Relaxed surfaces of TaRe (Pm-3m)

Miller indices refer to the conventional cell with roughly a = 3.2 Å. A slab's termination, or an adsorbate's site, needn't be the most stable one. Unless it was free, the lattice is the bulk crystal's, which may come from another functional.

A (110) slab (7 Re and 7 Ta atoms), relaxed in r2SCAN:
14
Lattice="3.1868 0 0 0 4.5068 0 0 0 28.4205" pbc="T T F"
Ta 0 0 7.478
Re 1.593 2.253 7.566
Re 1.593 0 9.708
Ta 0 2.253 9.687
Ta 0 0 11.96
Re 1.593 2.253 11.961
Re 1.593 0 14.21
Ta 0 2.253 14.21
Ta 0 0 16.461
Re 1.593 2.253 16.46
Re 1.593 0 18.713
Ta 0 2.253 18.733
Ta 0 0 20.942
Re 1.593 2.253 20.854

A (211) slab (12 Re and 12 Ta atoms), relaxed in r2SCAN:
24
Lattice="4.5068 0 0 0 5.5197 0 0 0 29.2111" pbc="T T F"
Re 0 2.733 7.649
Ta 0 5.447 7.596
Ta 2.253 3.659 8.704
Re 2.253 0.866 8.75
Ta 0 1.865 10.043
Re 0 4.627 10.06
Ta 2.253 0.007 11.344
Re 2.253 2.769 11.341
Re 0 0.923 12.672
Ta 0 3.683 12.671
Ta 2.253 1.833 13.955
Re 2.253 4.592 13.953
Ta 0 0.006 15.257
Re 0 2.767 15.258
Re 2.253 0.917 16.539
Ta 2.253 3.677 16.54
Ta 0 1.833 17.867
Re 0 4.59 17.87
Re 2.253 2.733 19.151
Ta 2.253 5.495 19.168
Re 0 0.974 20.461
Ta 0 3.7 20.507
Ta 2.253 1.913 21.615
Re 2.253 4.626 21.562

A (100) slab (10 Re and 10 Ta atoms), relaxed in r2SCAN:
20
Lattice="4.5068 0 0 0 4.5068 0 0 0 30.8341" pbc="T T F"
Re 2.253 0 7.716
Ta 0 0 9.04
Ta 2.253 2.253 9.04
Re 0 2.253 10.594
Re 2.253 0 10.7
Ta 0 0 12.231
Ta 2.253 2.253 12.231
Re 0 2.253 13.801
Re 2.253 0 13.853
Ta 0 0 15.417
Ta 2.253 2.253 15.417
Re 2.253 0 17.033
Re 0 2.253 16.981
Ta 0 0 18.603
Ta 2.253 2.253 18.603
Re 0 2.253 20.134
Re 2.253 0 20.241
Ta 0 0 21.794
Ta 2.253 2.253 21.794
Re 0 2.253 23.118

A (210) slab (22 Re and 22 Ta atoms), relaxed in r2SCAN:
44
Lattice="6.3736 0 0 0 7.1259 0 0 0 30.5771" pbc="T T F"
Re 1.593 6.529 7.709
Ta 0.043 1.433 8.261
Ta 3.144 1.433 8.261
Re 1.593 3.47 8.923
Re 4.78 3.476 8.954
Ta 3.192 5.687 9.534
Ta 6.368 5.687 9.534
Re 1.593 0.719 10.347
Re 4.78 0.679 10.303
Ta 3.19 2.867 11.008
Ta 6.37 2.867 11.008
Re 1.593 4.997 11.703
Re 4.78 4.997 11.741
Ta 0 -0.001 12.441
Ta 3.187 -0.001 12.441
Re 1.593 2.143 13.162
Re 4.78 2.136 13.156
Ta 3.189 4.276 13.86
Ta 6.371 4.276 13.86
Re 1.593 6.409 14.571
Re 4.78 6.413 14.58
Ta 0 1.425 15.289
Ta 3.187 1.425 15.289
Re 1.593 3.563 15.997
Re 4.78 3.567 16.006
Ta 0.003 5.7 16.717
Ta 3.184 5.7 16.717
Re 1.593 0.715 17.421
Re 4.78 0.707 17.415
Ta 0 2.851 18.136
Ta 3.187 2.851 18.136
Re 1.593 4.979 18.836
Re 4.78 4.979 18.874
Ta 0.003 7.11 19.569
Ta 3.184 7.11 19.569
Re 4.78 2.131 20.23
Re 1.593 2.172 20.274
Ta 0.005 4.289 21.043
Ta 3.182 4.289 21.043
Re 1.593 6.501 21.623
Re 4.78 6.506 21.655
Ta 3.23 1.417 22.316
Ta 6.331 1.417 22.316
Re 4.78 3.448 22.868
